Relaxed structures from a DFT study of the reaction GaCl3(g) → GaCl2* + Cl* (dissociative adsorption; the two halves go to opposite ends of two neighbouring dimers) at whichever two nearby dimer atoms give the lowest path (bare Ge and bare Ge) on clean Ge(001)-2×1

They can include metastable forms and reference structures, such as a clean host or a free molecule. Learned potentials proposed many of the starting structures, and made any amorphous part.

A slab (Cl3GaGe112H35, net moment 1 μB), relaxed in r2SCAN+rVV10 with the first 64 atoms held:
151
Lattice="16.001 0 0 0 16.001 0 0 0 27.5" pbc="T T F"
H 2 0.829 6
H 6 0.829 6
H 10.001 0.829 6
H 14.001 0.829 6
H 2 3.171 6
H 6 3.171 6
H 10.001 3.171 6
H 14.001 3.171 6
H 2 4.829 6
H 6 4.829 6
H 10.001 4.829 6
H 14.001 4.829 6
H 2 7.171 6
H 6 7.171 6
H 10.001 7.171 6
H 14.001 7.171 6
H 2 8.83 6
H 6 8.83 6
H 10.001 8.83 6
H 14.001 8.83 6
H 2 11.172 6
H 6 11.172 6
H 10.001 11.172 6
H 14.001 11.172 6
H 2 12.83 6
H 6 12.83 6
H 10.001 12.83 6
H 14.001 12.83 6
H 2 15.172 6
H 6 15.172 6
H 10.001 15.172 6
H 14.001 15.172 6
Ge 2 2 7
Ge 6 2 7
Ge 10.001 2 7
Ge 14.001 2 7
Ge 2 6 7
Ge 6 6 7
Ge 10.001 6 7
Ge 14.001 6 7
Ge 2 10.001 7
Ge 6 10.001 7
Ge 10.001 10.001 7
Ge 14.001 10.001 7
Ge 2 14.001 7
Ge 6 14.001 7
Ge 10.001 14.001 7
Ge 14.001 14.001 7
Ge 0 2 8.414
Ge 4 2 8.414
Ge 8.001 2 8.414
Ge 12.001 2 8.414
Ge 0 6 8.414
Ge 4 6 8.414
Ge 8.001 6 8.414
Ge 12.001 6 8.414
Ge 0 10.001 8.414
Ge 4 10.001 8.414
Ge 8.001 10.001 8.414
Ge 12.001 10.001 8.414
Ge 0 14.001 8.414
Ge 4 14.001 8.414
Ge 8.001 14.001 8.414
Ge 12.001 14.001 8.414
Ge 4.058 0 9.821
Ge 7.993 0.005 9.831
Ge 12.046 0.001 9.836
Ge 15.978 0 9.832
Ge 4.02 3.998 9.827
Ge 7.946 3.992 9.821
Ge 12.02 3.998 9.816
Ge 15.951 3.996 9.815
Ge 4.044 8.001 9.817
Ge 7.96 8.007 9.806
Ge 12.045 8.002 9.817
Ge 15.989 8.005 9.817
Ge 4.025 12 9.833
Ge 7.969 12 9.837
Ge 12.022 12 9.825
Ge 15.947 12.001 9.824
Ge 1.975 3.993 11.146
Ge 9.981 3.958 11.136
Ge 2.022 8 11.15
Ge 9.995 8.029 11.113
Ge 2.03 15.997 11.144
Ge 10.021 0.006 11.181
Ge 1.975 11.999 11.151
Ge 10.003 12.025 11.176
Ge 5.983 3.987 11.332
Ge 13.983 3.974 11.307
Ge 6.007 8.003 11.314
Ge 14.024 8.016 11.303
Ge 5.995 12.005 11.337
Ge 13.979 12.02 11.328
Ge 6.023 15.999 11.321
Ge 14.017 15.993 11.34
Ge 9.912 6.001 12.414
Ge 2.001 1.995 12.538
Ge 1.985 5.994 12.529
Ge 2.002 9.997 12.543
Ge 10.008 9.999 12.521
Ge 2.001 14 12.542
Ge 10.012 1.999 12.588
Ge 10.023 14.022 12.568
Ge 14.046 5.999 12.718
Ge 6.004 1.988 12.798
Ge 13.99 1.995 12.802
Ge 5.956 6.003 12.769
Ge 5.984 9.993 12.787
Ge 14.032 10.004 12.773
Ge 6.007 14.009 12.796
Ge 13.969 14.003 12.819
Ge 11.865 6.029 13.857
Ge 8.08 5.988 14.036
Ge 3.915 1.861 14.134
Ge 8.1 1.92 14.127
Ge 0.083 2.122 14.124
Ge 0.083 5.865 14.129
Ge 3.887 6.128 14.135
Ge 3.907 9.866 14.146
Ge 8.11 9.996 14.069
Ge 0.093 10.134 14.14
Ge 11.923 10.058 14.068
Ge 0.077 13.87 14.125
Ge 3.918 14.135 14.134
Ge 8.108 14.081 14.106
Ge 11.922 1.797 14.176
Ge 11.88 14.142 14.161
Ge 3.001 3.988 14.914
Ge 0.962 7.996 14.938
Ge 3.017 12.007 14.921
Ge 0.981 15.995 14.919
Ge 11.2 3.996 15.054
Ge 11.19 7.994 15.204
Ge 8.703 3.991 15.291
Ge 8.691 7.971 15.324
Ge 8.783 12.025 15.272
Ge 11.289 12.058 15.334
Ge 8.886 15.994 15.455
Ge 0.606 3.991 15.746
Ge 0.624 12.009 15.748
Ge 3.367 7.994 15.766
Ge 3.373 15.998 15.753
Ge 11.465 15.975 15.858
H 8.338 4.074 16.782
H 8.253 7.947 16.795
H 11.746 11.971 16.8
Ga 12.49 6.923 16.905
Cl 12.013 4.676 17.31
Cl 8.014 11.946 17.325
Cl 14.488 7.16 17.649

A slab (Cl3GaGe112H32), relaxed in r2SCAN+rVV10 with the first 64 atoms held:
148
Lattice="16.001 0 0 0 16.001 0 0 0 27.5" pbc="T T F"
H 2 0.829 6
H 6 0.829 6
H 10.001 0.829 6
H 14.001 0.829 6
H 2 3.171 6
H 6 3.171 6
H 10.001 3.171 6
H 14.001 3.171 6
H 2 4.829 6
H 6 4.829 6
H 10.001 4.829 6
H 14.001 4.829 6
H 2 7.171 6
H 6 7.171 6
H 10.001 7.171 6
H 14.001 7.171 6
H 2 8.83 6
H 6 8.83 6
H 10.001 8.83 6
H 14.001 8.83 6
H 2 11.172 6
H 6 11.172 6
H 10.001 11.172 6
H 14.001 11.172 6
H 2 12.83 6
H 6 12.83 6
H 10.001 12.83 6
H 14.001 12.83 6
H 2 15.172 6
H 6 15.172 6
H 10.001 15.172 6
H 14.001 15.172 6
Ge 2 2 7
Ge 6 2 7
Ge 10.001 2 7
Ge 14.001 2 7
Ge 2 6 7
Ge 6 6 7
Ge 10.001 6 7
Ge 14.001 6 7
Ge 2 10.001 7
Ge 6 10.001 7
Ge 10.001 10.001 7
Ge 14.001 10.001 7
Ge 2 14.001 7
Ge 6 14.001 7
Ge 10.001 14.001 7
Ge 14.001 14.001 7
Ge 0 2 8.414
Ge 4 2 8.414
Ge 8.001 2 8.414
Ge 12.001 2 8.414
Ge 0 6 8.414
Ge 4 6 8.414
Ge 8.001 6 8.414
Ge 12.001 6 8.414
Ge 0 10.001 8.414
Ge 4 10.001 8.414
Ge 8.001 10.001 8.414
Ge 12.001 10.001 8.414
Ge 0 14.001 8.414
Ge 4 14.001 8.414
Ge 8.001 14.001 8.414
Ge 12.001 14.001 8.414
Ge 4.06 0.003 9.821
Ge 7.995 0.003 9.832
Ge 12.054 0.001 9.834
Ge 15.982 0.002 9.831
Ge 4.018 3.999 9.826
Ge 7.933 3.994 9.819
Ge 12.013 3.997 9.819
Ge 15.949 3.995 9.815
Ge 4.053 7.999 9.822
Ge 7.96 8.008 9.811
Ge 12.041 8.001 9.823
Ge 15.989 8.004 9.819
Ge 4.019 11.999 9.829
Ge 7.958 11.998 9.831
Ge 12.026 12.001 9.823
Ge 15.947 12.002 9.824
Ge 1.974 3.994 11.143
Ge 9.964 3.978 11.131
Ge 2.026 7.997 11.149
Ge 9.992 8.017 11.127
Ge 2.032 15.999 11.146
Ge 10.031 0.014 11.18
Ge 1.974 11.996 11.152
Ge 9.995 12 11.16
Ge 6.028 0.014 11.322
Ge 14.022 0.005 11.342
Ge 5.973 4 11.335
Ge 13.983 3.979 11.306
Ge 6.014 7.989 11.328
Ge 14.023 8.009 11.306
Ge 5.986 11.996 11.331
Ge 13.982 12.016 11.33
Ge 9.901 6.004 12.448
Ge 2.008 1.997 12.539
Ge 1.99 5.992 12.53
Ge 2.003 9.994 12.545
Ge 10.008 9.994 12.534
Ge 2.005 14 12.537
Ge 10.029 13.996 12.543
Ge 10.033 2.016 12.579
Ge 14.038 5.993 12.727
Ge 6.015 2.002 12.802
Ge 14.003 2.007 12.808
Ge 5.998 5.997 12.805
Ge 5.983 9.99 12.788
Ge 14.035 10.002 12.774
Ge 5.979 14.011 12.771
Ge 13.998 14.009 12.811
Ge 11.863 6.006 13.874
Ge 3.921 1.872 14.134
Ge 0.094 2.134 14.132
Ge 0.086 5.863 14.122
Ge 8.1 5.85 14.12
Ge 3.899 6.129 14.129
Ge 3.908 9.86 14.148
Ge 8.098 9.959 14.079
Ge 0.096 10.13 14.138
Ge 11.939 10.053 14.081
Ge 0.093 13.874 14.13
Ge 8.076 14.012 14.084
Ge 3.912 14.132 14.138
Ge 11.904 14.124 14.14
Ge 11.927 1.92 14.176
Ge 8.098 2.172 14.154
Ge 0.993 0.004 14.918
Ge 9.056 0.074 14.939
Ge 3.005 3.998 14.918
Ge 0.958 7.992 14.942
Ge 3.018 11.998 14.922
Ge 11.057 4.045 15.116
Ge 11.171 7.991 15.195
Ge 8.808 11.99 15.277
Ge 8.651 7.925 15.363
Ge 11.331 12.057 15.377
Ge 11.432 0.011 15.743
Ge 0.624 12.005 15.75
Ge 3.383 0.004 15.751
Ge 0.611 4.004 15.753
Ge 8.578 4.032 15.795
Ge 3.368 7.987 15.768
Ga 12.564 6.957 16.85
Cl 12.204 4.712 17.278
Cl 7.971 11.99 17.304
Cl 14.581 7.302 17.528
